Relaxed structures from a DFT study of an adlayer of CH3C on Si-terminated tetragonal MoSi2(112)

They can include metastable forms and reference structures, such as a clean host or a free molecule. Learned potentials proposed many of the starting structures, and made any amorphous part.

A slab (C12H18Mo24Si60), relaxed in rev-vdW-DF2 with the first 48 atoms held:
114
Lattice="12.8556 0 0 -3.222 9.6417 0 0 0 25" pbc="T T F"
Si 3.178 3.18 6
Si 9.606 3.18 6
Si -0.039 6.394 6
Si 6.389 6.394 6
Si 3.172 9.608 6
Si 9.6 9.608 6
Si 5.609 2.397 6.673
Si 12.036 2.397 6.673
Si 2.392 5.611 6.673
Si 8.82 5.611 6.673
Si -0.825 8.825 6.673
Si 5.603 8.825 6.673
Mo 1.581 1.583 7.321
Mo 8.009 1.583 7.321
Mo 4.793 4.797 7.321
Mo 11.22 4.797 7.321
Mo 1.576 8.011 7.321
Mo 8.004 8.011 7.321
Si 3.982 0.769 7.968
Si 10.41 0.769 7.968
Si 0.765 3.983 7.968
Si 7.193 3.983 7.968
Si 3.977 7.197 7.968
Si 10.404 7.197 7.968
Si 3.196 3.199 8.641
Si 9.624 3.199 8.641
Si -0.02 6.413 8.641
Si 6.407 6.413 8.641
Si 3.191 9.627 8.641
Si 9.619 9.627 8.641
Mo 5.597 2.385 9.289
Mo 12.024 2.385 9.289
Mo 2.38 5.599 9.289
Mo 8.808 5.599 9.289
Mo -0.836 8.813 9.289
Mo 5.591 8.813 9.289
Si 1.57 1.571 9.937
Si 7.997 1.571 9.937
Si 4.781 4.785 9.937
Si 11.209 4.785 9.937
Si 1.564 7.999 9.937
Si 7.992 7.999 9.937
Si 4 0.787 10.609
Si 10.428 0.787 10.609
Si 0.784 4.001 10.609
Si 7.212 4.001 10.609
Si 3.995 7.215 10.609
Si 10.423 7.215 10.609
Mo 3.202 3.197 11.302
Mo 9.63 3.197 11.303
Mo -0.014 6.41 11.302
Mo 6.413 6.41 11.302
Mo 3.197 9.624 11.302
Mo 9.625 9.624 11.302
Si 5.605 2.395 11.912
Si 12.033 2.395 11.912
Si 2.389 5.609 11.912
Si 8.816 5.609 11.912
Si -0.828 8.823 11.912
Si 5.6 8.823 11.912
Si 1.605 1.609 12.609
Si 8.032 1.609 12.609
Si -1.611 4.823 12.609
Si 4.816 4.823 12.609
Si 1.599 8.037 12.609
Si 8.027 8.036 12.609
Mo 4.004 0.787 13.182
Mo 10.432 0.787 13.182
Mo 0.788 4.001 13.182
Mo 7.215 4.001 13.183
Mo 3.999 7.215 13.183
Mo 10.427 7.215 13.182
Si 6.302 0.079 13.868
Si 12.73 0.079 13.868
Si 3.086 3.293 13.868
Si 9.513 3.292 13.868
Si -0.131 6.507 13.868
Si 6.296 6.506 13.868
Si -0.667 2.391 14.456
Si 5.761 2.39 14.457
Si 2.544 5.604 14.457
Si 8.972 5.605 14.456
Si -0.672 8.818 14.457
Si 5.756 8.818 14.456
C 4.024 2.246 15.024
C 10.452 2.246 15.024
C 0.807 5.459 15.024
C 7.236 5.46 15.024
C -2.409 8.673 15.024
C 4.019 8.675 15.024
H 2.451 1.686 16.42
H 8.881 1.683 16.42
C 3.524 1.944 16.421
C 9.953 1.943 16.421
H -0.766 4.898 16.42
H 5.665 4.902 16.424
C 0.307 5.157 16.42
C 6.738 5.159 16.422
H 2.447 8.115 16.422
H 8.873 8.111 16.419
C 3.521 8.372 16.421
C 9.946 8.371 16.42
H 4.072 1.096 16.866
H 10.503 1.097 16.866
H 0.855 4.309 16.866
H 7.286 4.311 16.866
H -2.361 7.523 16.866
H 4.068 7.522 16.866
H 3.656 2.813 17.092
H 10.083 2.812 17.091
H 0.438 6.026 17.091
H 6.872 6.028 17.093
H -2.779 9.239 17.091
H 3.654 9.239 17.093

A slab (C12H18Mo24Si60), relaxed in rev-vdW-DF2 with the first 48 atoms held:
114
Lattice="12.8556 0 0 -3.222 9.6417 0 0 0 25" pbc="T T F"
Si 3.178 3.18 6
Si 9.606 3.18 6
Si -0.039 6.394 6
Si 6.389 6.394 6
Si 3.172 9.608 6
Si 9.6 9.608 6
Si 5.609 2.397 6.673
Si 12.036 2.397 6.673
Si 2.392 5.611 6.673
Si 8.82 5.611 6.673
Si -0.825 8.825 6.673
Si 5.603 8.825 6.673
Mo 1.581 1.583 7.321
Mo 8.009 1.583 7.321
Mo 4.793 4.797 7.321
Mo 11.22 4.797 7.321
Mo 1.576 8.011 7.321
Mo 8.004 8.011 7.321
Si 3.982 0.769 7.968
Si 10.41 0.769 7.968
Si 0.765 3.983 7.968
Si 7.193 3.983 7.968
Si 3.977 7.197 7.968
Si 10.404 7.197 7.968
Si 3.196 3.199 8.641
Si 9.624 3.199 8.641
Si -0.02 6.413 8.641
Si 6.407 6.413 8.641
Si 3.191 9.627 8.641
Si 9.619 9.627 8.641
Mo 5.597 2.385 9.289
Mo 12.024 2.385 9.289
Mo 2.38 5.599 9.289
Mo 8.808 5.599 9.289
Mo -0.836 8.813 9.289
Mo 5.591 8.813 9.289
Si 1.57 1.571 9.937
Si 7.997 1.571 9.937
Si 4.781 4.785 9.937
Si 11.209 4.785 9.937
Si 1.564 7.999 9.937
Si 7.992 7.999 9.937
Si 4 0.787 10.609
Si 10.428 0.787 10.609
Si 0.784 4.001 10.609
Si 7.212 4.001 10.609
Si 3.995 7.215 10.609
Si 10.423 7.215 10.609
Mo 3.194 3.201 11.257
Mo 9.62 3.199 11.32
Mo -0.012 6.42 11.335
Mo 6.404 6.416 11.281
Mo 3.186 9.623 11.329
Mo 9.618 9.618 11.29
Si 5.603 2.359 11.863
Si 12.039 2.374 11.918
Si 2.378 5.602 11.85
Si 8.805 5.595 11.93
Si -0.815 8.817 11.94
Si 5.573 8.83 11.919
Si 1.642 1.61 12.482
Si 4.841 4.86 12.494
Si 11.235 4.801 12.617
Si 8.02 8.009 12.559
Si 8.008 1.603 12.677
Si 1.59 8.034 12.671
Mo 3.979 0.819 13.207
Mo 10.427 0.781 13.179
Mo 0.818 3.934 13.202
Mo 7.171 4.032 13.188
Mo 4.001 7.198 13.187
Mo 10.428 7.21 13.194
Si 9.604 9.447 13.81
Si 6.197 0.015 13.935
Si 9.637 3.07 13.912
Si 0.121 6.176 13.891
Si 6.362 6.401 13.937
Si 5.097 2.953 14.227
Si 2.889 5.144 14.237
Si -0.843 2.543 14.431
Si 5.784 8.75 14.417
Si 8.714 5.819 14.454
Si -0.863 8.918 14.48
Si 2.411 2.478 14.731
C 11.941 0.822 15.02
C 8.565 4.069 15.025
C -0.839 7.184 15.044
C 4.048 8.648 15.025
C 3.711 3.745 15.3
C 2.77 0.798 15.403
C 11.723 0.332 16.435
H 7.892 2.527 16.403
C 8.194 3.588 16.413
C 3.639 8.252 16.431
H -1.458 5.657 16.473
C -1.163 6.72 16.452
H 2.607 7.865 16.459
H 8.294 8.89 16.471
C 3.557 0.626 16.698
C 4.062 4.217 16.711
H 4.786 5.052 16.663
H 4.358 1.375 16.804
H 7.348 4.17 16.817
H 4.296 7.456 16.819
H 0.819 9.279 16.756
H 10.874 0.85 16.913
H -1.992 7.305 16.885
H 12.62 0.521 17.053
H 9.035 3.692 17.123
H -0.293 6.837 17.123
H 3.702 9.104 17.131
H 4.518 3.423 17.323
H 3.172 4.582 17.253
H 2.889 0.722 17.573

A slab (C12H18Mo24Si60), relaxed in rev-vdW-DF2 with the first 48 atoms held:
114
Lattice="12.8556 0 0 -3.222 9.6417 0 0 0 25" pbc="T T F"
Si 3.178 3.18 6
Si 9.606 3.18 6
Si -0.039 6.394 6
Si 6.389 6.394 6
Si 3.172 9.608 6
Si 9.6 9.608 6
Si 5.609 2.397 6.673
Si 12.036 2.397 6.673
Si 2.392 5.611 6.673
Si 8.82 5.611 6.673
Si -0.825 8.825 6.673
Si 5.603 8.825 6.673
Mo 1.581 1.583 7.321
Mo 8.009 1.583 7.321
Mo 4.793 4.797 7.321
Mo 11.22 4.797 7.321
Mo 1.576 8.011 7.321
Mo 8.004 8.011 7.321
Si 3.982 0.769 7.968
Si 10.41 0.769 7.968
Si 0.765 3.983 7.968
Si 7.193 3.983 7.968
Si 3.977 7.197 7.968
Si 10.404 7.197 7.968
Si 3.196 3.199 8.641
Si 9.624 3.199 8.641
Si -0.02 6.413 8.641
Si 6.407 6.413 8.641
Si 3.191 9.627 8.641
Si 9.619 9.627 8.641
Mo 5.597 2.385 9.289
Mo 12.024 2.385 9.289
Mo 2.38 5.599 9.289
Mo 8.808 5.599 9.289
Mo -0.836 8.813 9.289
Mo 5.591 8.813 9.289
Si 1.57 1.571 9.937
Si 7.997 1.571 9.937
Si 4.781 4.785 9.937
Si 11.209 4.785 9.937
Si 1.564 7.999 9.937
Si 7.992 7.999 9.937
Si 4 0.787 10.609
Si 10.428 0.787 10.609
Si 0.784 4.001 10.609
Si 7.212 4.001 10.609
Si 3.995 7.215 10.609
Si 10.423 7.215 10.609
Mo 3.203 3.2 11.305
Mo 9.642 3.196 11.281
Mo -0.026 6.399 11.3
Mo 3.182 9.635 11.26
Mo 9.626 9.619 11.305
Mo 6.406 6.421 11.395
Si 5.601 2.394 11.913
Si 12.05 2.385 11.881
Si 2.379 5.614 11.912
Si 8.818 5.606 11.912
Si -0.824 8.829 11.903
Si 5.592 8.826 11.913
Si 8.007 1.616 12.539
Si 1.63 1.607 12.607
Si -1.607 4.813 12.609
Si 1.6 8.042 12.597
Si 4.822 4.814 12.666
Si 7.988 8.035 12.657
Mo 4.025 0.789 13.17
Mo 10.438 0.814 13.169
Mo 0.806 3.968 13.192
Mo 7.237 3.953 13.172
Mo 10.436 7.216 13.179
Mo 3.924 7.277 13.163
Si 9.441 9.633 13.845
Si 9.476 3.204 13.855
Si 3.157 3.341 13.898
Si -0.106 6.549 13.878
Si 3.128 9.594 13.918
Si 6.335 6.386 14.059
Si -0.708 2.432 14.396
Si 9.063 5.572 14.419
Si -0.651 8.834 14.423
Si 5.453 9.146 14.392
Si 5.809 2.287 14.453
Si 2.519 5.624 14.452
C 4.053 2.194 15.007
C 0.775 5.421 15.007
C -2.379 8.713 15.023
C 10.469 2.261 15.064
C 7.402 5.319 15.087
C 5.253 7.462 15.06
H 2.461 1.644 16.388
C 3.541 1.871 16.396
H -0.792 4.828 16.394
C 0.277 5.103 16.401
C 10.005 8.4 16.428
H 8.94 1.76 16.532
C 10.021 1.974 16.479
C 7.068 4.87 16.494
C 4.751 7.208 16.467
H 8.931 8.147 16.451
H 6.019 4.547 16.588
H 4.428 6.164 16.617
H 3.872 7.843 16.684
H 4.062 0.993 16.817
H 7.696 4.012 16.79
H 0.837 4.261 16.844
H 10.553 1.102 16.895
H -2.296 7.545 16.85
H 3.696 2.714 17.094
H 10.223 2.834 17.142
H 0.39 5.97 17.077
H -2.695 9.26 17.104
H 7.238 5.675 17.231
H 5.521 7.435 17.225

A slab (C12H18Mo24Si60), relaxed in rev-vdW-DF2 with the first 48 atoms held:
114
Lattice="12.8556 0 0 -3.222 9.6417 0 0 0 25" pbc="T T F"
Si 3.178 3.18 6
Si 9.606 3.18 6
Si -0.039 6.394 6
Si 6.389 6.394 6
Si 3.172 9.608 6
Si 9.6 9.608 6
Si 5.609 2.397 6.673
Si 12.036 2.397 6.673
Si 2.392 5.611 6.673
Si 8.82 5.611 6.673
Si -0.825 8.825 6.673
Si 5.603 8.825 6.673
Mo 1.581 1.583 7.321
Mo 8.009 1.583 7.321
Mo 4.793 4.797 7.321
Mo 11.22 4.797 7.321
Mo 1.576 8.011 7.321
Mo 8.004 8.011 7.321
Si 3.982 0.769 7.968
Si 10.41 0.769 7.968
Si 0.765 3.983 7.968
Si 7.193 3.983 7.968
Si 3.977 7.197 7.968
Si 10.404 7.197 7.968
Si 3.196 3.199 8.641
Si 9.624 3.199 8.641
Si -0.02 6.413 8.641
Si 6.407 6.413 8.641
Si 3.191 9.627 8.641
Si 9.619 9.627 8.641
Mo 5.597 2.385 9.289
Mo 12.024 2.385 9.289
Mo 2.38 5.599 9.289
Mo 8.808 5.599 9.289
Mo -0.836 8.813 9.289
Mo 5.591 8.813 9.289
Si 1.57 1.571 9.937
Si 7.997 1.571 9.937
Si 4.781 4.785 9.937
Si 11.209 4.785 9.937
Si 1.564 7.999 9.937
Si 7.992 7.999 9.937
Si 4 0.787 10.609
Si 10.428 0.787 10.609
Si 0.784 4.001 10.609
Si 7.212 4.001 10.609
Si 3.995 7.215 10.609
Si 10.423 7.215 10.609
Mo 3.19 3.197 11.215
Mo 9.602 9.619 11.223
Mo 9.625 3.206 11.319
Mo 6.412 6.412 11.261
Mo 3.191 9.624 11.328
Mo -0.012 6.41 11.413
Si 12.038 2.405 11.848
Si 5.592 2.356 11.857
Si 8.818 5.602 11.914
Si 5.59 8.83 11.914
Si 2.399 5.547 11.977
Si -0.844 8.826 11.955
Si 1.598 1.623 12.53
Si 4.834 4.873 12.459
Si 8.024 8.033 12.56
Si 7.992 1.597 12.656
Si -1.599 4.827 12.707
Si 1.589 8.027 12.679
Mo 3.976 0.827 13.207
Mo 10.448 0.781 13.155
Mo 7.186 4.026 13.172
Mo 4.038 7.191 13.155
Mo 10.347 7.264 13.164
Mo 0.808 3.913 13.267
Si 9.579 9.615 13.782
Si 9.612 3.027 13.872
Si 6.358 6.387 13.905
Si 2.962 9.61 13.938
Si 0.104 6.391 14.082
Si 5.124 2.976 14.194
Si -0.706 2.259 14.309
Si 8.719 5.812 14.412
Si 5.817 8.737 14.405
Si 2.935 5.355 14.497
Si -1.037 9.096 14.503
Si 2.54 2.532 14.748
C 8.63 4.067 15.013
C -1.12 7.345 15.025
C 4.075 8.635 15.021
C 1.206 5.317 15.077
C 3.813 3.833 15.297
C 2.873 0.859 15.44
H 7.97 2.546 16.426
C 8.283 3.604 16.414
C -1.587 7.038 16.442
C 3.682 8.255 16.437
C 0.832 4.847 16.475
H -1.96 6.006 16.541
H 2.653 7.86 16.481
H -0.235 4.592 16.561
H 5.087 5.019 16.608
C 3.695 0.608 16.691
C 4.35 4.197 16.691
H -2.418 7.707 16.73
H 0.858 9.217 16.72
H 4.568 1.275 16.773
H 1.39 3.934 16.752
H 7.457 4.201 16.833
H 4.352 7.472 16.832
H 9.145 3.706 17.099
H 3.741 9.116 17.126
H 4.861 3.357 17.187
H 1.066 5.613 17.237
H -0.784 7.174 17.187
H 3.55 4.542 17.365
H 3.075 0.756 17.594

A slab (C14H21Mo24Si60), relaxed in rev-vdW-DF2 with the first 48 atoms held:
119
Lattice="12.8556 0 0 -3.222 9.6417 0 0 0 25" pbc="T T F"
Si 3.178 3.18 6
Si 9.606 3.18 6
Si -0.039 6.394 6
Si 6.389 6.394 6
Si 3.172 9.608 6
Si 9.6 9.608 6
Si 5.609 2.397 6.673
Si 12.036 2.397 6.673
Si 2.392 5.611 6.673
Si 8.82 5.611 6.673
Si -0.825 8.825 6.673
Si 5.603 8.825 6.673
Mo 1.581 1.583 7.321
Mo 8.009 1.583 7.321
Mo 4.793 4.797 7.321
Mo 11.22 4.797 7.321
Mo 1.576 8.011 7.321
Mo 8.004 8.011 7.321
Si 3.982 0.769 7.968
Si 10.41 0.769 7.968
Si 0.765 3.983 7.968
Si 7.193 3.983 7.968
Si 3.977 7.197 7.968
Si 10.404 7.197 7.968
Si 3.196 3.199 8.641
Si 9.624 3.199 8.641
Si -0.02 6.413 8.641
Si 6.407 6.413 8.641
Si 3.191 9.627 8.641
Si 9.619 9.627 8.641
Mo 5.597 2.385 9.289
Mo 12.024 2.385 9.289
Mo 2.38 5.599 9.289
Mo 8.808 5.599 9.289
Mo -0.836 8.813 9.289
Mo 5.591 8.813 9.289
Si 1.57 1.571 9.937
Si 7.997 1.571 9.937
Si 4.781 4.785 9.937
Si 11.209 4.785 9.937
Si 1.564 7.999 9.937
Si 7.992 7.999 9.937
Si 4 0.787 10.609
Si 10.428 0.787 10.609
Si 0.784 4.001 10.609
Si 7.212 4.001 10.609
Si 3.995 7.215 10.609
Si 10.423 7.215 10.609
Mo 3.212 3.196 11.298
Mo 9.654 3.207 11.286
Mo -0.034 6.389 11.292
Mo 3.182 9.625 11.269
Mo 9.617 9.615 11.32
Mo 6.394 6.438 11.382
Si 12.05 2.393 11.875
Si 2.401 5.587 11.907
Si 8.815 5.618 11.886
Si -0.842 8.824 11.919
Si 5.62 2.369 11.951
Si 5.554 8.846 11.957
Si 8.035 1.656 12.47
Si 1.571 8.001 12.484
Si 1.631 1.602 12.615
Si -1.598 4.822 12.613
Si 4.866 4.821 12.648
Si 7.952 8.05 12.688
Mo 7.252 3.968 13.136
Mo 4.017 0.779 13.171
Mo 10.408 0.841 13.191
Mo 0.842 3.958 13.195
Mo 3.913 7.235 13.197
Mo 10.423 7.199 13.197
Si 9.476 3.243 13.843
Si 3.22 3.263 13.849
Si -0.108 6.559 13.887
Si 9.425 9.631 13.867
Si 6.258 6.621 14.107
Si 2.751 9.244 14.182
Si -0.682 2.427 14.357
Si 8.878 5.633 14.363
Si -0.652 8.828 14.45
Si 6.007 2.215 14.503
Si 2.487 5.597 14.454
Si 5.344 9.507 14.605
C 4.223 2.247 15.014
C 7.187 5.345 15.006
C 0.753 5.403 15.01
C -2.391 8.687 15.029
C 10.503 2.362 15.057
C 5.244 7.758 15.12
C 6.982 0.73 15.315
H 2.513 1.915 16.338
C 3.614 1.989 16.384
H -0.842 4.829 16.371
C 6.948 4.895 16.436
C 0.232 5.084 16.395
C 9.992 8.367 16.434
C 10.153 2.173 16.517
H 4.558 6.206 16.501
C 4.681 7.3 16.458
H 8.919 8.111 16.455
H 5.95 4.44 16.555
H 3.682 7.727 16.647
H 9.071 2.084 16.68
H 7.689 4.134 16.739
H 3.979 1.044 16.817
H 0.769 4.228 16.84
C 6.862 0.746 16.86
H 10.633 1.267 16.927
H -2.307 7.512 16.854
H 3.865 2.798 17.096
H 10.507 3.03 17.118
H 0.35 5.943 17.081
H -2.711 9.225 17.113
H 5.92 0.3 17.216
H 6.896 1.778 17.25
H 7.018 5.728 17.158
H 7.679 0.197 17.35
H 5.337 7.6 17.297

A slab (C14H21Mo24Si60), relaxed in rev-vdW-DF2 with the first 48 atoms held:
119
Lattice="12.8556 0 0 -3.222 9.6417 0 0 0 25" pbc="T T F"
Si 3.178 3.18 6
Si 9.606 3.18 6
Si -0.039 6.394 6
Si 6.389 6.394 6
Si 3.172 9.608 6
Si 9.6 9.608 6
Si 5.609 2.397 6.673
Si 12.036 2.397 6.673
Si 2.392 5.611 6.673
Si 8.82 5.611 6.673
Si -0.825 8.825 6.673
Si 5.603 8.825 6.673
Mo 1.581 1.583 7.321
Mo 8.009 1.583 7.321
Mo 4.793 4.797 7.321
Mo 11.22 4.797 7.321
Mo 1.576 8.011 7.321
Mo 8.004 8.011 7.321
Si 3.982 0.769 7.968
Si 10.41 0.769 7.968
Si 0.765 3.983 7.968
Si 7.193 3.983 7.968
Si 3.977 7.197 7.968
Si 10.404 7.197 7.968
Si 3.196 3.199 8.641
Si 9.624 3.199 8.641
Si -0.02 6.413 8.641
Si 6.407 6.413 8.641
Si 3.191 9.627 8.641
Si 9.619 9.627 8.641
Mo 5.597 2.385 9.289
Mo 12.024 2.385 9.289
Mo 2.38 5.599 9.289
Mo 8.808 5.599 9.289
Mo -0.836 8.813 9.289
Mo 5.591 8.813 9.289
Si 1.57 1.571 9.937
Si 7.997 1.571 9.937
Si 4.781 4.785 9.937
Si 11.209 4.785 9.937
Si 1.564 7.999 9.937
Si 7.992 7.999 9.937
Si 4 0.787 10.609
Si 10.428 0.787 10.609
Si 0.784 4.001 10.609
Si 7.212 4.001 10.609
Si 3.995 7.215 10.609
Si 10.423 7.215 10.609
Mo 3.196 3.193 11.207
Mo 9.619 3.209 11.314
Mo 6.412 6.417 11.266
Mo 3.188 9.62 11.33
Mo 9.609 9.633 11.272
Mo -0.008 6.413 11.406
Si 5.596 2.356 11.855
Si 12.03 2.39 11.915
Si 8.806 5.604 11.915
Si -0.827 8.828 11.937
Si 5.581 8.834 11.917
Si 2.406 5.545 11.97
Si 1.635 1.65 12.479
Si 4.836 4.864 12.458
Si 8.009 8.024 12.54
Si -1.613 4.839 12.648
Si 7.998 1.597 12.655
Si 1.594 8.014 12.679
Mo 3.982 0.816 13.202
Mo 10.412 0.798 13.178
Mo 0.807 3.909 13.247
Mo 7.177 4.031 13.18
Mo 4.037 7.182 13.161
Mo 10.362 7.254 13.17
Si 9.555 9.478 13.803
Si 9.597 3.068 13.874
Si 6.353 6.39 13.918
Si 2.962 9.612 13.94
Si 0.152 6.336 14.088
Si 5.131 2.945 14.197
Si 12.009 2.509 14.425
Si 8.705 5.838 14.424
Si 5.775 8.739 14.406
Si 2.948 5.308 14.482
Si -0.943 8.986 14.454
Si 2.494 2.5 14.721
C 8.602 4.1 15.022
C -1.077 7.268 15.028
C 4.046 8.622 15.035
C 11.895 0.819 15.05
C 1.238 5.278 15.101
C 3.803 3.776 15.286
C 2.787 0.819 15.404
H 8 2.555 16.433
C 8.281 3.622 16.424
C 3.634 8.232 16.442
C 11.659 0.316 16.455
C 0.873 4.8 16.495
C -1.536 6.988 16.451
H 2.602 7.843 16.471
H 8.237 8.873 16.48
H -0.204 4.59 16.599
H 5.067 4.966 16.602
H -1.955 5.973 16.554
C 3.561 0.576 16.693
H 1.393 3.857 16.749
C 4.325 4.147 16.684
H 0.757 9.198 16.739
H 4.407 1.271 16.81
H 7.438 4.191 16.848
H 4.294 7.441 16.837
H -2.328 7.694 16.755
H 10.798 0.824 16.921
H 12.544 0.509 17.09
H 9.142 3.75 17.106
H 3.69 9.088 17.139
H 4.831 3.31 17.191
H -0.714 7.082 17.182
H 1.154 5.542 17.266
H 3.523 4.5 17.351
H 2.9 0.702 17.569

A slab (C14H21Mo24Si60), relaxed in rev-vdW-DF2 with the first 48 atoms held:
119
Lattice="12.8556 0 0 -3.222 9.6417 0 0 0 25" pbc="T T F"
Si 3.178 3.18 6
Si 9.606 3.18 6
Si -0.039 6.394 6
Si 6.389 6.394 6
Si 3.172 9.608 6
Si 9.6 9.608 6
Si 5.609 2.397 6.673
Si 12.036 2.397 6.673
Si 2.392 5.611 6.673
Si 8.82 5.611 6.673
Si -0.825 8.825 6.673
Si 5.603 8.825 6.673
Mo 1.581 1.583 7.321
Mo 8.009 1.583 7.321
Mo 4.793 4.797 7.321
Mo 11.22 4.797 7.321
Mo 1.576 8.011 7.321
Mo 8.004 8.011 7.321
Si 3.982 0.769 7.968
Si 10.41 0.769 7.968
Si 0.765 3.983 7.968
Si 7.193 3.983 7.968
Si 3.977 7.197 7.968
Si 10.404 7.197 7.968
Si 3.196 3.199 8.641
Si 9.624 3.199 8.641
Si -0.02 6.413 8.641
Si 6.407 6.413 8.641
Si 3.191 9.627 8.641
Si 9.619 9.627 8.641
Mo 5.597 2.385 9.289
Mo 12.024 2.385 9.289
Mo 2.38 5.599 9.289
Mo 8.808 5.599 9.289
Mo -0.836 8.813 9.289
Mo 5.591 8.813 9.289
Si 1.57 1.571 9.937
Si 7.997 1.571 9.937
Si 4.781 4.785 9.937
Si 11.209 4.785 9.937
Si 1.564 7.999 9.937
Si 7.992 7.999 9.937
Si 4 0.787 10.609
Si 10.428 0.787 10.609
Si 0.784 4.001 10.609
Si 7.212 4.001 10.609
Si 3.995 7.215 10.609
Si 10.423 7.215 10.609
Mo 3.196 3.193 11.207
Mo 9.619 3.209 11.314
Mo 6.412 6.417 11.266
Mo 3.189 9.62 11.331
Mo 9.609 9.633 11.271
Mo -0.008 6.413 11.406
Si 5.596 2.356 11.855
Si 12.03 2.39 11.916
Si 8.806 5.604 11.916
Si -0.828 8.828 11.938
Si 5.581 8.834 11.917
Si 2.406 5.545 11.971
Si 1.635 1.649 12.479
Si 4.836 4.864 12.458
Si 8.009 8.024 12.54
Si -1.613 4.839 12.649
Si 7.999 1.597 12.655
Si 1.594 8.014 12.68
Mo 3.982 0.815 13.201
Mo 10.413 0.798 13.178
Mo 0.807 3.909 13.247
Mo 7.177 4.031 13.18
Mo 4.036 7.182 13.161
Mo 10.362 7.254 13.17
Si 9.556 9.48 13.802
Si 9.597 3.068 13.874
Si 6.354 6.39 13.918
Si 2.962 9.612 13.941
Si 0.151 6.335 14.088
Si 5.13 2.944 14.198
Si 12.009 2.51 14.426
Si 8.704 5.838 14.425
Si 5.776 8.74 14.406
Si 2.948 5.309 14.483
Si -0.943 8.985 14.454
Si 2.493 2.499 14.722
C 11.896 0.819 15.05
C 8.601 4.099 15.021
C -1.077 7.266 15.028
C 4.047 8.623 15.035
C 1.237 5.277 15.1
C 3.802 3.776 15.286
C 2.79 0.817 15.402
H 7.98 2.556 16.427
C 8.277 3.619 16.422
C -1.539 6.986 16.45
C 3.637 8.234 16.443
C 11.662 0.314 16.454
C 0.873 4.799 16.495
H 2.607 7.842 16.474
H 8.245 8.871 16.479
H -0.203 4.584 16.598
H 5.065 4.969 16.6
H -1.958 5.971 16.552
C 3.566 0.574 16.689
H 1.397 3.858 16.75
C 4.327 4.148 16.683
H 0.766 9.198 16.732
H 4.409 1.272 16.808
H 4.3 7.445 16.839
H -2.331 7.692 16.752
H 10.799 0.82 16.921
H 7.444 4.199 16.852
H 12.547 0.51 17.088
H 9.142 3.73 17.102
H 3.692 9.09 17.139
H 4.837 3.312 17.189
H -0.718 7.08 17.182
H 1.149 5.542 17.265
H 3.524 4.497 17.352
H 2.906 0.695 17.567

A slab (C14H21Mo24Si60), relaxed in rev-vdW-DF2 with the first 48 atoms held:
119
Lattice="12.8556 0 0 -3.222 9.6417 0 0 0 25" pbc="T T F"
Si 3.178 3.18 6
Si 9.606 3.18 6
Si -0.039 6.394 6
Si 6.389 6.394 6
Si 3.172 9.608 6
Si 9.6 9.608 6
Si 5.609 2.397 6.673
Si 12.036 2.397 6.673
Si 2.392 5.611 6.673
Si 8.82 5.611 6.673
Si -0.825 8.825 6.673
Si 5.603 8.825 6.673
Mo 1.581 1.583 7.321
Mo 8.009 1.583 7.321
Mo 4.793 4.797 7.321
Mo 11.22 4.797 7.321
Mo 1.576 8.011 7.321
Mo 8.004 8.011 7.321
Si 3.982 0.769 7.968
Si 10.41 0.769 7.968
Si 0.765 3.983 7.968
Si 7.193 3.983 7.968
Si 3.977 7.197 7.968
Si 10.404 7.197 7.968
Si 3.196 3.199 8.641
Si 9.624 3.199 8.641
Si -0.02 6.413 8.641
Si 6.407 6.413 8.641
Si 3.191 9.627 8.641
Si 9.619 9.627 8.641
Mo 5.597 2.385 9.289
Mo 12.024 2.385 9.289
Mo 2.38 5.599 9.289
Mo 8.808 5.599 9.289
Mo -0.836 8.813 9.289
Mo 5.591 8.813 9.289
Si 1.57 1.571 9.937
Si 7.997 1.571 9.937
Si 4.781 4.785 9.937
Si 11.209 4.785 9.937
Si 1.564 7.999 9.937
Si 7.992 7.999 9.937
Si 4 0.787 10.609
Si 10.428 0.787 10.609
Si 0.784 4.001 10.609
Si 7.212 4.001 10.609
Si 3.995 7.215 10.609
Si 10.423 7.215 10.609
Mo 3.18 3.193 11.217
Mo 6.42 6.429 11.241
Mo -0.01 6.398 11.324
Mo 9.635 9.615 11.27
Mo 6.399 0.002 11.388
Mo 9.612 3.203 11.41
Si 5.558 2.426 11.944
Si 12.025 2.382 11.894
Si 8.821 5.609 11.926
Si -0.802 8.807 11.905
Si 5.586 8.83 11.903
Si 2.404 5.562 11.956
Si 1.617 1.597 12.442
Si 4.824 4.87 12.435
Si 8.011 8.034 12.531
Si 7.988 1.617 12.717
Si 11.223 4.828 12.7
Si 1.654 8.016 12.667
Mo 4.041 7.164 13.144
Mo 10.468 0.728 13.166
Mo 3.946 0.835 13.214
Mo 0.811 3.937 13.203
Mo 7.122 4.088 13.155
Mo -2.404 7.233 13.191
Si 9.473 9.607 13.804
Si -0.072 6.421 13.889
Si 6.323 6.358 13.892
Si 6.375 0.184 14.101
Si 9.442 3.177 14.075
Si 2.721 2.74 14.322
Si -0.721 2.418 14.383
Si 8.646 5.954 14.408
Si 5.794 8.71 14.383
Si -0.675 8.824 14.401
Si 5.309 3.026 14.522
Si 2.772 5.39 14.484
C 0.991 5.417 15.017
C 4.074 8.534 15.008
C 5.299 1.287 15.1
C 10.504 2.071 15.072
C 8.43 4.295 15.104
C -2.366 8.757 15.053
C 3.753 3.914 15.334
H -0.634 4.937 16.404
C 0.459 5.092 16.405
C 3.787 8.094 16.433
C 4.77 0.871 16.464
C 10.197 1.605 16.481
C 7.952 3.993 16.509
H 2.775 7.668 16.535
H 8.931 8.348 16.526
C -2.836 8.516 16.471
H 1.39 9.424 16.538
H 9.153 1.266 16.579
H 7.585 2.959 16.616
H 3.792 1.339 16.675
H 4.499 7.311 16.747
H 10.839 0.751 16.758
H 0.916 4.17 16.802
C 4.028 4.223 16.811
H 7.115 4.662 16.782
H 4.737 5.065 16.901
H -2.342 7.628 16.901
H 0.68 5.905 17.122
H -2.594 9.376 17.121
H 10.362 2.402 17.226
H 3.873 8.924 17.157
H 5.462 1.168 17.274
H 4.471 3.371 17.349
H 8.747 4.146 17.259
H 3.112 4.515 17.349
